Relaxed surfaces of NaCa2IO6 (P21/c)

Miller indices refer to the conventional cell with roughly a = 5.6 Å, b = 5.9 Å, c = 9.8 Å, beta = 124.2°. A slab's termination, or an adsorbate's site, needn't be the most stable one. Unless it was free, the lattice is the bulk crystal's, which may come from another functional.

A (111) slab (16 Ca, 8 I, 8 Na and 48 O atoms), relaxed in r2SCAN+rVV10 with the first 34 atoms held:
80
Lattice="7.9595 0 0 -0.4979 11.1034 0 0 0 26.6866" pbc="T T F"
O 7.619 6.55 11.147
O 1.628 8.273 11.386
Ca 1.776 5.653 11.685
O 1.841 2.013 11.837
Ca 5.613 5.606 11.849
I 0.09 2.685 11.936
Na 4.069 2.685 11.936
I -0.159 8.237 11.936
Na 3.82 8.237 11.936
O 6.297 3.358 12.034
Ca 2.027 10.869 12.023
Ca 5.865 10.821 12.186
O 6.012 8.201 12.485
O 0.021 9.924 12.724
O 0.712 4.076 13.022
O 3.525 6.266 13.141
O 4.592 0.898 13.216
O 7.722 1.667 13.471
O 0.331 7.403 13.546
O 3.144 9.593 13.664
O 3.835 3.744 13.962
O 5.804 5.467 14.201
Ca 5.951 2.847 14.5
Ca 1.829 2.8 14.664
O 5.519 10.31 14.653
O 2.513 0.552 14.849
Na 0.036 5.431 14.751
I 4.016 5.431 14.751
Ca 6.203 8.063 14.838
Na -0.213 10.983 14.751
I 3.767 10.983 14.751
Ca 2.081 8.015 15.002
O 2.228 5.395 15.301
O 4.197 7.118 15.54
O 4.386 6.717 7.808
O 3.357 1.125 7.851
O 3.634 4.011 8.076
O 3.625 9.524 8.061
O 5.913 0.367 8.595
I 4.133 0.001 9.046
Na -0.104 5.49 9.121
I 3.935 5.497 9.091
Ca 5.374 8.444 9.065
O 2.083 6.029 9.154
Ca 2.085 8.325 9.192
Na -0.345 11.009 9.246
Ca 2.412 2.657 9.411
O 5.735 4.967 9.41
Ca 5.94 2.655 9.465
O 1.87 10.67 9.703
O 4.195 1.45 10.272
O 0.409 3.652 10.34
O 4.232 6.927 10.338
O 7.306 9.006 10.264
O 4.259 10.008 10.544
O 3.523 4.434 10.66
O 7.388 1.307 10.843
O 4.926 1.258 15.844
O 0.334 9.235 16.027
O 7.557 3.661 16.143
O 7.584 6.741 16.349
O 3.447 10.016 16.347
O 0.16 1.115 16.414
O 4.51 4.663 16.423
O 1.986 2.998 16.984
Ca 5.876 11.013 17.221
O 6.081 8.701 17.277
Ca 1.445 11.011 17.275
Na 4.202 2.659 17.441
Ca 1.772 5.344 17.495
O 1.774 7.639 17.532
I 0.222 2.564 17.64
Ca 6.443 5.224 17.621
I -0.078 8.171 17.596
Na 3.96 8.179 17.566
O 6.401 2.198 18.092
O 0.232 4.144 18.626
O 0.223 9.657 18.611
O 0.998 1.44 18.836
O 7.43 6.951 18.879

A (111) slab (24 Ca, 12 I, 12 Na and 72 O atoms), relaxed in r2SCAN+rVV10 with the first 44 atoms held:
120
Lattice="7.9595 0 0 -0.4979 11.1034 0 0 0 32.3174" pbc="T T F"
O 3.525 6.266 13.141
O 4.592 0.898 13.216
O 7.722 1.667 13.471
O 0.331 7.403 13.546
O 3.144 9.593 13.664
O 3.835 3.744 13.962
O 5.804 5.467 14.201
Ca 5.951 2.847 14.5
Ca 1.829 2.8 14.664
O 5.519 10.31 14.653
O 2.513 0.552 14.849
Na 0.036 5.431 14.751
I 4.016 5.431 14.751
Ca 6.203 8.063 14.838
Na -0.213 10.983 14.751
I 3.767 10.983 14.751
Ca 2.081 8.015 15.002
O 2.228 5.395 15.301
O 4.197 7.118 15.54
O 4.888 1.27 15.838
O 7.701 3.46 15.956
O 0.31 9.195 16.031
O 3.441 9.965 16.286
O 4.507 4.597 16.361
O 7.32 6.787 16.48
O 0.051 0.938 16.778
O 2.02 2.661 17.017
Ca 2.167 0.042 17.316
O 1.735 7.504 17.468
Ca 5.507 11.097 17.479
I 0.232 2.625 17.566
Na 4.212 2.625 17.566
I -0.017 8.177 17.566
Na 3.963 8.177 17.566
Ca 2.419 5.257 17.653
O 6.191 8.849 17.665
Ca 6.257 5.209 17.817
O 6.404 2.589 18.116
O 0.413 4.312 18.355
O 0.606 9.567 18.653
O 3.917 0.654 18.772
O 4.485 6.389 18.847
O 7.616 7.159 19.102
O 0.723 1.791 19.177
O 4.366 6.707 7.796
O 3.402 1.104 7.867
O 3.706 3.96 8.062
O 3.669 9.488 8.068
O 5.93 0.35 8.64
Na -0.083 5.461 9.115
I 3.951 5.465 9.062
O 2.095 5.939 9.125
Ca 5.389 8.376 9.09
I 3.659 11.062 9.053
Ca 2.101 8.268 9.208
Na -0.334 10.927 9.286
Ca 2.427 2.621 9.387
O 5.759 5.002 9.393
Ca 5.889 2.655 9.522
O 1.888 10.597 9.669
O 7.484 8.756 10.079
O 4.159 1.38 10.339
O 0.395 3.56 10.262
O 4.177 6.895 10.346
O 3.584 4.365 10.633
O 4.272 9.953 10.563
O 7.352 1.251 10.842
O 7.664 6.412 11.207
O 1.723 8.105 11.437
Ca 1.887 5.612 11.62
O 1.821 1.948 11.784
Ca 5.581 5.587 11.794
I 0.087 2.64 11.886
I -0.095 8.148 11.862
Ca 2.143 10.884 11.922
O 6.283 3.331 11.984
Na 3.981 2.704 12.066
Na 3.857 8.22 12.081
Ca 5.822 10.79 12.167
O 6.057 8.208 12.379
O 0.058 9.915 12.486
O 0.741 4.048 12.94
O 3.507 4.008 19.377
O 3.693 9.244 19.831
O 5.653 10.952 19.939
Ca 5.887 8.37 20.15
Na -0.107 10.94 20.236
O 5.924 4.725 20.333
Na 0.267 5.352 20.252
I 4.161 5.416 20.432
Ca 1.607 8.276 20.395
Ca 6.627 2.469 20.523
O 2.427 6.108 20.533
I 3.845 11.012 20.456
Ca 2.361 2.445 20.697
O 2.028 11.055 20.88
O 4.544 1.645 21.111
O 4.855 6.805 21.476
O 0.665 3.692 21.685
O 7.438 9.207 21.755
O 0.072 1.161 21.971
O 0.089 6.677 21.978
O 3.854 4.497 22.056
O 4.226 10.404 22.238
O 1.863 8.563 22.649
Ca 6.319 5.401 22.796
O 6.448 3.054 22.924
Ca 1.821 5.436 22.93
Na 4.084 8.233 23.031
Ca 1.65 10.891 23.109
O 2.153 2.118 23.193
Na 4.332 2.596 23.202
Ca 6.321 10.784 23.227
I 0.297 2.592 23.255
I 0.091 8.098 23.264
O 6.278 7.707 23.677
O 0.081 9.672 24.25
O 0.542 4.097 24.255
O 7.842 1.35 24.522
O 0.847 6.953 24.45
